Relaxed structures from a DFT study of In on B's site in Al7BN8 (Cm)

They can include metastable forms and reference structures, such as a clean host or a free molecule. Learned potentials proposed many of the starting structures, and made any amorphous part.

A periodic cell (Al42B5InN48, charge -3, net moment 1 μB), relaxed in HSE06:
96
Lattice="9.7657 0 0.0055 4.8829 -9.1373 0.0027 -0.0177 0 -10.5579" pbc="T T T"
N 7.962 -9.133 -10.479
Al 9.858 -3.04 -10.546
Al 4.965 -0.008 -10.544
Al 7.358 -7.566 -9.693
N 10.38 -7.59 -9.696
Al 12.243 -7.58 -9.735
Al 2.48 -4.61 -9.711
Al 7.361 -4.534 -9.668
Al 2.472 -1.559 -9.682
N 5.492 -1.556 -9.68
Al 7.352 -1.565 -9.687
N 5.474 -7.626 -9.617
N 5.48 -4.554 -9.637
N 10.36 -4.584 -9.645
N 10.352 -1.503 -9.61
N 8.038 -7.386 -7.97
N 3.155 -1.747 -7.96
Al 4.814 -7.557 -7.867
Al 9.907 -7.553 -7.91
N 12.692 -7.493 -7.879
N 3.015 -4.758 -7.875
Al 4.926 -4.6 -7.862
Al 9.812 -4.542 -7.868
Al 5.021 -1.586 -7.895
Al 9.701 -1.573 -7.861
N 7.9 -4.371 -7.83
N 7.812 -1.649 -7.833
B 12.206 -6.092 -7.08
N 5.283 -9.135 -7.01
In 7.396 -9.133 -6.969
N 10.338 -9.134 -6.989
N 5.526 -6.102 -6.982
N 10.57 -6.055 -7.039
Al 7.369 -5.966 -6.966
Al 2.494 -3.185 -6.971
N 5.696 -3.083 -7.017
B 7.323 -3.041 -7.037
N 10.415 -3.036 -6.992
Al 12.241 -9.121 -6.949
N 12.722 -6.105 -5.626
N 7.862 -3.029 -5.54
Al 9.919 -6.081 -5.256
Al 4.872 -9.134 -5.197
Al 9.879 -9.133 -5.155
N 12.783 -9.118 -5.173
Al 4.821 -6.095 -5.216
N 8.021 -6.074 -5.239
N 3.128 -3.086 -5.234
Al 5.016 -3.063 -5.248
Al 9.748 -3.05 -5.239
N 3.13 -0.006 -4.972
N 5.516 -7.62 -4.362
N 5.543 -4.586 -4.371
N 10.419 -4.55 -4.367
N 10.381 -1.527 -4.353
N 10.422 -7.588 -4.324
Al 12.322 -7.489 -4.254
Al 2.572 -4.692 -4.286
Al 7.431 -4.515 -4.318
Al 7.411 -1.57 -4.293
N 5.531 -1.549 -4.325
Al 7.393 -7.535 -4.241
Al 2.504 -1.618 -4.245
Al 4.859 -7.578 -2.59
Al 9.878 -7.59 -2.552
Al 4.884 -4.624 -2.615
Al 9.84 -4.544 -2.597
Al 4.96 -1.569 -2.555
Al 9.787 -1.513 -2.566
N 7.925 -4.818 -2.46
N 12.743 -7.917 -2.385
N 7.948 -7.468 -2.434
N 2.997 -4.232 -2.428
N 3.04 -1.63 -2.435
N 7.888 -1.349 -2.422
Al 12.341 -6.067 -1.897
Al 7.407 -3.094 -1.793
N 5.533 -9.116 -1.717
Al 7.371 -9.115 -1.685
N 5.733 -6.112 -1.716
B 7.369 -6.102 -1.696
N 10.465 -6.059 -1.731
N 5.553 -3.099 -1.729
B 2.474 -2.995 -1.685
N 10.576 -3.004 -1.708
N 5.662 -0.028 -1.714
B 7.344 -0.041 -1.682
N 7.882 -6.068 -0.134
N 12.904 -6.085 -0.056
N 2.985 -3.044 -0.125
N 7.875 -0.025 -0.074
Al 4.882 -9.133 0.002
Al 5.001 -6.091 -0.004
Al 9.785 -6.076 -0.036
Al 4.885 -3.066 -0.027
N 8.008 -3.057 -0.007

A periodic cell (Al42B5InN48), relaxed in DD-RSH-CAM:
96
Lattice="9.7657 0 0.0055 4.8829 -9.1373 0.0027 -0.0177 0 -10.5579" pbc="T T T"
Al 0.004 0 -10.553
Al 5.003 -6.082 -10.541
N 12.899 -6.092 -10.538
Al 9.886 -3.056 -10.538
N 8.017 -3.045 -10.541
N 3.116 0 -10.511
Al 5.003 0 -10.542
Al 7.372 -7.568 -9.721
N 10.401 -7.587 -9.683
Al 12.254 -7.586 -9.678
Al 2.49 -1.57 -9.724
N 5.518 -1.551 -9.686
Al 7.372 -1.551 -9.681
N 5.485 -7.628 -9.628
Al 2.483 -4.622 -9.645
N 10.367 -4.596 -9.623
N 5.484 -4.541 -9.626
Al 7.366 -4.516 -9.642
N 10.368 -1.509 -9.626
N 8.061 -7.371 -8.005
N 3.178 -1.767 -8.009
Al 4.837 -7.568 -7.874
Al 9.922 -7.55 -7.9
Al 4.942 -4.594 -7.851
Al 5.039 -1.588 -7.903
Al 9.72 -1.569 -7.872
N 12.71 -7.479 -7.808
N 3.028 -4.773 -7.793
Al 9.825 -4.545 -7.848
N 7.91 -4.365 -7.79
N 7.828 -1.658 -7.812
N 5.538 -6.107 -6.998
N 10.599 -6.057 -6.993
B 12.206 -6.089 -7.006
Al 7.38 -5.985 -6.994
Al 2.497 -3.154 -6.997
N 5.717 -3.081 -6.995
B 7.322 -3.05 -7.008
N 10.421 -3.03 -6.996
N 0.418 0 -7.016
In 2.536 -0.001 -7.025
N 5.449 -0.001 -6.989
Al 7.346 -0.001 -6.97
N 12.757 -6.097 -5.395
N 7.875 -3.041 -5.398
Al 4.884 -6.099 -5.276
N 8.002 -6.099 -5.255
Al 5.006 -3.053 -5.252
N 3.12 -3.039 -5.259
Al 9.767 -3.039 -5.273
Al 9.888 -6.085 -5.249
Al 0.01 0 -5.213
Al 4.95 -0.001 -5.176
N 7.917 0 -5.216
N 3.1 0 -4.987
N 5.501 -4.601 -4.361
Al 7.382 -4.591 -4.37
Al 2.499 -4.547 -4.373
N 10.384 -4.537 -4.359
N 5.484 -7.6 -4.346
N 10.4 -7.598 -4.323
Al 12.256 -7.622 -4.335
Al 7.375 -7.546 -4.261
Al 2.492 -1.592 -4.263
N 5.517 -1.54 -4.326
Al 7.373 -1.516 -4.338
N 10.367 -1.538 -4.343
Al 4.96 -7.625 -2.561
Al 9.849 -7.586 -2.556
Al 4.966 -4.564 -2.585
Al 9.848 -4.574 -2.582
Al 4.966 -1.552 -2.559
Al 9.843 -1.513 -2.558
N 12.813 -7.745 -2.499
N 7.928 -7.445 -2.454
N 7.931 -4.684 -2.535
N 3.049 -4.454 -2.538
N 3.045 -1.693 -2.457
N 7.931 -1.393 -2.502
N 5.714 -6.086 -1.733
B 7.359 -6.071 -1.708
N 10.443 -6.074 -1.711
Al 12.278 -6.087 -1.701
B 2.477 -3.067 -1.71
N 5.56 -3.063 -1.714
Al 7.395 -3.051 -1.704
N 10.597 -3.051 -1.73
N 0.68 0 -1.712
Al 2.516 0 -1.692
N 5.711 0 -1.74
B 7.353 0 -1.718
N 7.87 -6.041 -0.164
N 2.987 -3.098 -0.167
N 7.892 0 -0.131
Al 9.77 -6.081 -0.006
Al 4.888 -3.057 -0.009

A periodic cell (Al42B5InN48, charge -1, net moment 1 μB), relaxed in DD-RSH-CAM:
96
Lattice="9.7657 0 0.0055 4.8829 -9.1373 0.0027 -0.0177 0 -10.5579" pbc="T T T"
Al -0.008 -0.003 -10.555
Al 9.87 -9.13 -10.539
Al 4.988 -6.09 -10.541
N 12.883 -6.087 -10.53
Al 9.877 -3.055 -10.548
N 3.1 -0.005 -10.501
Al 7.361 -7.576 -9.704
N 10.387 -7.582 -9.674
Al 12.241 -7.578 -9.664
Al 7.362 -4.518 -9.677
Al 2.483 -1.576 -9.72
N 5.509 -1.548 -9.696
Al 7.367 -1.549 -9.715
N 5.473 -7.632 -9.621
Al 2.478 -4.614 -9.643
N 10.363 -4.591 -9.623
N 5.477 -4.545 -9.637
N 10.362 -1.513 -9.625
N 8.049 -7.381 -7.986
N 3.168 -1.767 -8.004
Al 4.827 -7.569 -7.869
Al 9.91 -7.552 -7.892
Al 4.936 -4.594 -7.861
Al 5.032 -1.589 -7.912
N 7.819 -1.65 -7.851
Al 9.707 -1.575 -7.873
N 12.701 -7.476 -7.795
N 3.021 -4.772 -7.791
Al 9.814 -4.541 -7.85
N 7.902 -4.375 -7.833
N 5.533 -6.106 -6.999
N 10.591 -6.057 -6.991
B 12.201 -6.091 -7
Al 7.377 -5.973 -6.989
Al 2.488 -3.154 -6.988
N 5.7 -3.083 -7.018
B 7.32 -3.053 -7.041
N 10.412 -3.031 -6.986
N 0.406 -0.002 -7.015
In 2.524 -0.007 -7.01
N 5.446 -0.005 -6.99
Al 7.344 -0.015 -6.965
N 7.851 -3.041 -5.524
N 12.758 -6.1 -5.393
Al 4.889 -6.094 -5.271
Al 5.015 -3.053 -5.257
N 3.122 -3.039 -5.255
N 7.995 -6.078 -5.245
Al 9.879 -6.084 -5.245
Al 9.731 -3.038 -5.248
Al -0.002 -0.001 -5.21
Al 4.958 -0.007 -5.17
N 7.906 -0.022 -5.205
N 7.988 -9.134 -4.98
N 5.506 -4.597 -4.364
Al 2.498 -4.548 -4.366
N 10.387 -4.546 -4.362
N 10.374 -1.526 -4.352
N 5.479 -7.6 -4.346
N 10.394 -7.598 -4.322
Al 12.252 -7.631 -4.329
Al 7.373 -7.537 -4.253
Al 7.407 -4.53 -4.334
Al 2.492 -1.589 -4.257
Al 7.402 -1.58 -4.3
N 5.525 -1.544 -4.326
Al 4.945 -7.635 -2.557
Al 9.833 -7.576 -2.552
Al 4.979 -4.569 -2.584
Al 9.796 -4.546 -2.593
Al 4.979 -1.545 -2.558
Al 9.79 -1.54 -2.573
N 12.801 -7.705 -2.496
N 7.89 -4.815 -2.477
N 3.056 -4.445 -2.534
N 3.052 -1.697 -2.454
N 7.917 -7.483 -2.446
N 7.892 -1.26 -2.441
Al 7.431 -3.049 -1.804
N 10.57 -9.113 -1.728
B 12.228 -9.101 -1.705
N 5.691 -6.11 -1.724
B 7.354 -6.104 -1.699
N 10.428 -6.055 -1.714
Al 12.264 -6.064 -1.7
B 2.48 -3.065 -1.711
N 5.575 -3.063 -1.725
N 10.613 -3.05 -1.724
N 0.664 -0.018 -1.715
Al 2.501 -0.02 -1.689
N 2.995 -3.097 -0.163
N 12.765 -9.108 -0.104
N 7.861 -6.068 -0.144
Al 9.76 -6.077 -0.008
Al 4.898 -3.058 -0.025
N 8.027 -3.045 -0.029

A periodic cell (Al42B5InN48, charge -2), relaxed in DD-RSH-CAM:
96
Lattice="9.7657 0 0.0055 4.8829 -9.1373 0.0027 -0.0177 0 -10.5579" pbc="T T T"
N 8.014 -9.136 -10.505
Al 5.037 -6.1 -10.539
N 12.922 -6.108 -10.516
Al 4.886 -3.094 -10.536
N 8.015 -3.113 -10.501
Al 9.888 -3.084 -10.511
Al 0.022 -0.021 -10.528
Al 5.018 -0.027 -10.527
Al 9.665 -6.125 -10.445
N 10.466 -7.649 -9.685
Al 12.292 -7.613 -9.654
Al 7.413 -7.538 -9.662
Al 2.499 -1.571 -9.687
N 5.515 -1.579 -9.669
Al 7.37 -1.601 -9.65
N 5.5 -7.642 -9.617
Al 7.441 -4.662 -9.554
Al 2.49 -4.637 -9.615
N 5.518 -4.577 -9.604
N 10.393 -4.602 -9.615
N 10.368 -1.532 -9.606
N 8.415 -6.433 -8.511
N 3.161 -1.841 -7.991
Al 9.873 -7.492 -7.932
Al 9.711 -4.661 -7.868
Al 4.995 -1.568 -7.882
Al 4.88 -7.612 -7.846
N 12.751 -7.477 -7.787
N 3.052 -4.803 -7.766
Al 4.959 -4.587 -7.833
N 7.798 -1.624 -7.791
Al 9.699 -1.621 -7.844
N 7.834 -4.202 -7.681
In 7.406 -9.029 -7.128
N 10.334 -9.105 -6.988
N 5.561 -6.118 -6.992
N 10.654 -6.081 -6.958
B 12.225 -6.109 -6.998
Al 7.408 -5.934 -7.043
Al 2.464 -3.194 -6.987
N 10.385 -3.108 -6.991
N 5.674 -3.042 -6.96
B 7.286 -2.984 -6.983
N 0.332 -0.069 -6.98
Al 12.243 -9.116 -6.949
Al 4.895 -6.12 -5.27
N 8.011 -6.107 -5.284
N 12.778 -6.117 -5.347
Al 9.749 -3.066 -5.264
N 7.859 -3.011 -5.337
Al 9.9 -6.104 -5.244
N 3.093 -3.07 -5.235
Al 4.975 -3.055 -5.235
Al 4.919 -0.006 -5.186
N 7.891 -0.009 -5.173
Al 9.757 -0.036 -5.194
N 3.081 -0.048 -4.992
N 5.495 -4.609 -4.361
Al 7.379 -4.59 -4.387
N 5.48 -7.627 -4.346
Al 7.375 -7.585 -4.313
N 10.388 -7.613 -4.3
Al 12.244 -7.633 -4.304
Al 2.49 -4.573 -4.348
N 10.378 -4.563 -4.33
Al 2.478 -1.609 -4.259
N 10.353 -1.568 -4.318
N 5.493 -1.544 -4.306
Al 7.351 -1.52 -4.295
Al 4.95 -7.648 -2.562
N 7.92 -4.691 -2.571
Al 4.95 -4.584 -2.584
Al 9.836 -4.61 -2.55
N 12.803 -7.768 -2.47
Al 9.832 -7.598 -2.531
N 7.912 -7.474 -2.51
N 3.036 -4.478 -2.515
Al 4.951 -1.57 -2.54
Al 9.839 -1.541 -2.535
N 7.924 -1.416 -2.462
N 3.034 -1.717 -2.44
N 5.677 -6.108 -1.766
B 7.344 -6.099 -1.759
Al 12.255 -6.11 -1.657
B 2.475 -3.085 -1.683
N 5.554 -3.088 -1.7
Al 7.394 -3.099 -1.669
N 10.589 -3.074 -1.708
N 0.678 -0.018 -1.699
Al 2.518 -0.001 -1.688
N 5.709 -0.026 -1.727
B 7.357 -0.032 -1.689
N 10.418 -6.101 -1.648
N 7.808 -6.078 -0.32
N 2.998 -3.109 -0.152
N 7.912 -0.041 -0.11

A periodic cell (Al42B5InN48, charge -3, net moment 1 μB), relaxed in DD-RSH-CAM:
96
Lattice="9.7657 0 0.0055 4.8829 -9.1373 0.0027 -0.0177 0 -10.5579" pbc="T T T"
N 7.965 -9.133 -10.479
Al 9.856 -3.041 -10.547
Al 4.968 -0.008 -10.541
Al 7.359 -7.566 -9.693
N 10.381 -7.589 -9.695
Al 12.242 -7.581 -9.732
Al 2.479 -4.611 -9.711
Al 7.36 -4.533 -9.67
Al 2.472 -1.559 -9.683
N 5.493 -1.557 -9.679
Al 7.352 -1.564 -9.686
N 5.473 -7.625 -9.62
N 5.479 -4.554 -9.638
N 10.36 -4.584 -9.647
N 10.351 -1.505 -9.612
N 8.041 -7.383 -7.975
N 3.158 -1.749 -7.965
Al 4.816 -7.557 -7.869
Al 9.907 -7.552 -7.91
N 12.696 -7.494 -7.878
N 3.017 -4.753 -7.876
Al 4.928 -4.602 -7.863
Al 9.815 -4.541 -7.869
Al 5.022 -1.586 -7.895
Al 9.702 -1.573 -7.861
N 7.901 -4.377 -7.832
N 7.815 -1.649 -7.833
B 12.208 -6.09 -7.08
N 5.277 -9.135 -7.01
In 7.398 -9.132 -6.972
N 10.336 -9.134 -6.988
N 5.527 -6.103 -6.981
N 10.57 -6.054 -7.041
Al 7.37 -5.969 -6.968
Al 2.496 -3.182 -6.973
N 5.696 -3.083 -7.019
B 7.325 -3.044 -7.038
N 10.416 -3.036 -6.991
Al 12.237 -9.122 -6.949
N 12.725 -6.105 -5.628
N 7.865 -3.029 -5.542
Al 9.917 -6.083 -5.257
Al 9.875 -9.133 -5.154
N 12.783 -9.117 -5.174
Al 14.637 -9.134 -5.193
Al 4.821 -6.094 -5.216
N 8.018 -6.073 -5.238
N 3.127 -3.086 -5.233
Al 5.015 -3.061 -5.25
Al 9.748 -3.051 -5.239
N 3.13 -0.006 -4.968
N 5.513 -7.621 -4.361
N 5.539 -4.582 -4.371
N 10.415 -4.553 -4.367
N 10.38 -1.527 -4.351
N 10.42 -7.589 -4.322
Al 12.32 -7.488 -4.253
Al 2.569 -4.695 -4.285
Al 7.428 -4.513 -4.318
Al 7.408 -1.57 -4.293
N 5.529 -1.548 -4.323
Al 7.391 -7.537 -4.242
Al 2.503 -1.616 -4.245
Al 4.86 -7.579 -2.588
Al 9.878 -7.589 -2.551
Al 4.886 -4.622 -2.614
Al 9.839 -4.545 -2.596
Al 4.961 -1.568 -2.552
Al 9.787 -1.516 -2.565
N 7.923 -4.819 -2.46
N 12.744 -7.917 -2.384
N 7.946 -7.472 -2.437
N 2.997 -4.231 -2.427
N 3.04 -1.627 -2.438
N 7.889 -1.349 -2.423
Al 12.341 -6.067 -1.898
Al 7.408 -3.092 -1.793
N 5.532 -9.118 -1.718
Al 7.37 -9.116 -1.682
N 5.732 -6.111 -1.714
B 7.37 -6.103 -1.695
N 10.465 -6.058 -1.732
N 5.554 -3.099 -1.73
B 2.477 -2.996 -1.685
N 10.575 -3.006 -1.707
N 5.661 -0.026 -1.713
B 7.348 -0.04 -1.683
N 7.883 -6.069 -0.131
N 12.901 -6.087 -0.054
N 2.987 -3.043 -0.122
N 7.877 -0.025 -0.07
Al 4.883 -9.134 0.002
Al 4.999 -6.091 -0.004
Al 9.785 -6.076 -0.038
Al 4.886 -3.066 -0.028
N 8.005 -3.056 -0.007

A periodic cell (Al42B5InN48, charge -4), relaxed in DD-RSH-CAM:
96
Lattice="9.7657 0 0.0055 4.8829 -9.1373 0.0027 -0.0177 0 -10.5579" pbc="T T T"
N 3.073 0 -10.473
Al 4.959 -0.001 -10.541
Al 7.353 -7.574 -9.675
N 10.373 -7.585 -9.687
Al 12.235 -7.574 -9.716
Al 2.478 -4.604 -9.706
Al 7.36 -4.534 -9.704
Al 2.47 -1.564 -9.678
N 5.49 -1.554 -9.69
Al 7.352 -1.563 -9.721
N 5.468 -7.629 -9.612
N 5.477 -4.557 -9.649
N 10.361 -4.58 -9.648
N 10.351 -1.508 -9.612
N 8.036 -7.39 -7.956
N 3.154 -1.747 -7.96
Al 4.813 -7.558 -7.861
Al 9.902 -7.553 -7.902
N 12.694 -7.494 -7.868
N 3.016 -4.752 -7.875
Al 4.928 -4.602 -7.872
Al 9.81 -4.537 -7.87
N 7.898 -4.387 -7.874
Al 5.02 -1.586 -7.905
N 7.813 -1.641 -7.873
Al 9.697 -1.58 -7.861
B 12.209 -6.095 -7.079
B 7.327 -3.044 -7.083
N 5.528 -6.1 -6.981
N 10.568 -6.054 -7.042
Al 7.373 -5.954 -6.958
Al 2.492 -3.183 -6.963
N 5.687 -3.084 -7.045
N 10.413 -3.037 -6.982
N 0.39 -0.001 -7.011
In 2.512 0 -6.957
N 5.457 -0.001 -6.991
Al 7.36 -0.001 -6.944
N 12.728 -6.11 -5.636
N 7.849 -3.027 -5.642
Al 9.918 -6.077 -5.254
Al 5.038 -3.061 -5.256
Al 4.824 -6.088 -5.205
N 8.023 -6.05 -5.228
N 3.142 -3.087 -5.232
Al 9.71 -3.051 -5.209
N 7.899 -0.001 -5.162
Al 9.75 -0.001 -5.189
Al 5.01 0 -5.149
N 3.144 0 -4.961
N 5.518 -7.623 -4.361
N 5.553 -4.578 -4.373
N 10.437 -4.559 -4.372
N 10.4 -1.518 -4.359
N 10.424 -7.586 -4.32
Al 12.324 -7.492 -4.251
Al 2.581 -4.7 -4.28
Al 7.462 -4.434 -4.275
Al 7.442 -1.651 -4.251
N 5.542 -1.551 -4.322
Al 7.398 -7.522 -4.237
Al 2.515 -1.616 -4.241
Al 4.86 -7.59 -2.585
Al 4.905 -4.622 -2.618
Al 9.79 -4.521 -2.614
Al 4.984 -1.563 -2.552
Al 9.745 -1.544 -2.58
Al 9.869 -7.578 -2.548
N 12.74 -7.874 -2.37
N 7.941 -7.504 -2.43
N 7.897 -4.906 -2.417
N 3.013 -4.233 -2.42
N 3.054 -1.633 -2.434
N 7.864 -1.262 -2.37
Al 12.33 -6.047 -1.891
Al 7.446 -3.09 -1.897
N 5.524 -9.135 -1.72
N 5.715 -6.134 -1.705
B 7.365 -6.139 -1.68
N 10.455 -6.041 -1.735
N 5.571 -3.098 -1.739
B 2.48 -2.998 -1.684
N 10.595 -3.005 -1.704
Al 2.479 0.001 -1.684
N 5.649 -0.003 -1.705
B 7.349 0 -1.668
N 7.879 -6.095 -0.112
N 2.996 -3.043 -0.116
N 12.759 -9.136 -0.047
Al 4.988 -6.098 -0.001
Al 9.779 -6.072 -0.04
N 12.891 -6.082 -0.042
Al 4.897 -3.067 -0.044
N 8.007 -3.056 -0.045
Al 9.869 -3.041 0
Al 9.761 0.001 0.002

A periodic cell (Al42B5InN48, charge +2), relaxed in DD-RSH-CAM:
96
Lattice="9.7657 0 0.0055 4.8829 -9.1373 0.0027 -0.0177 0 -10.5579" pbc="T T T"
N 7.99 -9.101 -10.54
Al 9.887 -9.133 -10.53
Al 14.617 -9.117 -10.541
Al 4.993 -6.063 -10.542
N 12.896 -6.079 -10.526
Al 4.874 -3.058 -10.545
Al 9.852 -3.067 -10.54
N 7.993 -3.017 -10.535
Al 2.388 -1.525 -10.013
Al 7.369 -7.502 -9.791
N 10.391 -7.572 -9.708
Al 12.233 -7.57 -9.689
Al 7.321 -1.544 -9.656
N 5.489 -7.616 -9.633
Al 2.474 -4.615 -9.624
N 10.359 -4.588 -9.629
N 5.494 -4.539 -9.619
Al 7.369 -4.493 -9.638
N 5.42 -1.548 -9.603
N 10.379 -1.504 -9.62
N 8.102 -7.232 -8.093
Al 4.774 -7.486 -7.909
Al 9.966 -7.51 -7.92
Al 9.698 -1.577 -7.869
N 12.698 -7.397 -7.829
N 3.043 -4.688 -7.79
Al 4.952 -4.556 -7.846
Al 9.84 -4.519 -7.849
N 7.932 -4.316 -7.794
N 7.824 -1.647 -7.813
Al 5.146 -1.516 -7.763
In 7.188 -8.836 -7.233
N 3.345 -1.501 -7.131
N 5.165 -9.093 -7.042
Al 12.331 -9.084 -6.978
N 10.486 -9.044 -7.027
N 5.541 -6.089 -6.998
B 12.188 -6.078 -7
N 10.606 -6.02 -6.991
Al 7.379 -5.904 -7.022
N 5.747 -3.083 -6.961
B 7.339 -3.038 -7.004
N 10.447 -3.002 -6.987
Al 2.503 -3.167 -6.835
N 3.261 -0.629 -5.652
N 12.736 -6.159 -5.377
N 7.898 -3.039 -5.397
Al 4.859 -6.107 -5.284
N 8.001 -6.089 -5.286
Al 9.888 -6.114 -5.262
Al 9.775 -3.058 -5.266
Al 5.037 -0.09 -5.297
Al 5.002 -3.102 -5.224
N 7.926 -0.02 -5.199
Al 9.767 -0.027 -5.202
N 3.136 -3.243 -5.138
N 10.321 -7.676 -4.358
N 5.51 -7.631 -4.353
Al 7.389 -4.548 -4.378
Al 12.212 -7.67 -4.333
Al 12.229 -4.666 -4.297
N 5.523 -4.647 -4.341
N 10.356 -4.575 -4.346
Al 2.498 -1.749 -4.318
N 5.537 -1.576 -4.325
Al 7.384 -1.533 -4.33
N 10.395 -1.549 -4.348
Al 7.287 -7.295 -4.163
Al 9.86 -7.622 -2.566
Al 4.956 -4.559 -2.575
Al 9.829 -4.592 -2.576
Al 4.97 -1.555 -2.569
Al 9.847 -1.519 -2.562
N 12.793 -7.75 -2.502
Al 4.932 -7.636 -2.549
N 7.95 -7.486 -2.489
N 7.911 -4.684 -2.535
N 3.033 -4.467 -2.487
N 3.044 -1.669 -2.501
N 7.938 -1.393 -2.496
Al 7.387 -9.127 -1.752
N 5.711 -6.087 -1.739
N 10.431 -6.096 -1.73
Al 12.263 -6.102 -1.676
B 7.331 -5.984 -1.694
B 2.452 -3.116 -1.743
N 5.546 -3.058 -1.697
N 10.597 -3.06 -1.727
Al 7.38 -3.034 -1.7
N 0.671 -0.005 -1.7
N 5.713 -0.021 -1.729
B 7.342 -0.019 -1.715
N 7.867 -5.998 -0.209
N 2.995 -3.098 -0.148
N 7.865 -0.004 -0.111
Al 9.77 -6.07 -0.023

A periodic cell (Al42B5InN48, charge -1, net moment 1 μB), relaxed in HSE06:
96
Lattice="9.7657 0 0.0055 4.8829 -9.1373 0.0027 -0.0177 0 -10.5579" pbc="T T T"
Al 4.873 -9.134 -10.552
Al 4.996 -6.082 -10.551
N 7.983 -9.132 -10.499
N 8.003 -3.051 -10.533
Al 9.873 -3.048 -10.539
Al 4.987 -0.008 -10.542
Al 7.365 -7.563 -9.718
N 10.392 -7.59 -9.694
Al 12.251 -7.589 -9.714
Al 2.48 -4.619 -9.681
Al 2.479 -1.56 -9.705
N 5.504 -1.556 -9.677
Al 7.361 -1.558 -9.666
N 5.479 -7.625 -9.627
N 10.36 -4.593 -9.634
N 5.481 -4.545 -9.625
Al 7.363 -4.524 -9.638
N 10.357 -1.503 -9.618
N 8.049 -7.372 -7.999
N 3.165 -1.755 -7.986
Al 4.823 -7.561 -7.876
Al 9.915 -7.55 -7.909
Al 4.93 -4.595 -7.852
Al 9.817 -4.546 -7.858
Al 5.028 -1.584 -7.893
Al 9.71 -1.569 -7.867
N 12.699 -7.485 -7.849
N 3.019 -4.765 -7.837
N 7.903 -4.363 -7.786
N 7.818 -1.662 -7.796
N 5.289 -9.134 -7.013
In 7.405 -9.13 -7.007
N 10.33 -9.132 -6.987
Al 12.228 -9.121 -6.963
N 5.527 -6.106 -6.988
N 10.583 -6.054 -7.016
B 12.203 -6.085 -7.041
Al 7.369 -5.983 -6.984
Al 2.493 -3.166 -6.991
N 5.71 -3.08 -6.993
B 7.319 -3.045 -7.002
N 10.415 -3.032 -6.998
N 12.732 -6.096 -5.524
N 7.873 -3.038 -5.398
Al 4.846 -6.1 -5.252
N 8.005 -6.1 -5.252
Al 9.899 -6.085 -5.255
Al 9.771 -3.044 -5.269
Al 9.843 -9.131 -5.17
N 12.79 -9.114 -5.202
N 3.113 -3.061 -5.248
Al 4.996 -3.054 -5.248
Al 0 0 -5.209
N 3.104 -0.004 -4.983
N 5.489 -7.61 -4.353
N 5.504 -4.594 -4.365
Al 7.381 -4.59 -4.362
N 10.391 -4.539 -4.36
N 10.408 -7.593 -4.324
Al 12.287 -7.554 -4.296
Al 7.374 -7.547 -4.253
Al 2.527 -4.61 -4.335
Al 2.49 -1.603 -4.256
N 5.512 -1.54 -4.325
Al 7.372 -1.507 -4.331
N 10.362 -1.539 -4.342
Al 4.905 -7.596 -2.575
Al 9.862 -7.594 -2.555
Al 4.913 -4.593 -2.596
Al 9.861 -4.568 -2.582
Al 4.948 -1.562 -2.555
Al 9.828 -1.503 -2.554
N 7.937 -4.694 -2.53
N 3.009 -4.32 -2.478
N 7.92 -1.431 -2.496
N 12.774 -7.879 -2.438
N 7.936 -7.438 -2.448
N 3.032 -1.655 -2.447
Al 12.315 -6.088 -1.806
N 5.547 -9.117 -1.712
Al 7.385 -9.117 -1.689
N 5.731 -6.087 -1.727
B 7.363 -6.071 -1.711
N 10.457 -6.074 -1.723
N 5.544 -3.082 -1.717
Al 7.382 -3.073 -1.703
B 2.471 -3.033 -1.703
N 10.576 -3.028 -1.723
N 5.689 -0.026 -1.731
B 7.345 -0.038 -1.71
N 7.876 -6.04 -0.163
N 2.976 -3.07 -0.148
N 7.88 -0.029 -0.111
Al 9.779 -6.08 -0.022
N 12.912 -6.092 -0.029
Al 4.875 -3.06 -0.009
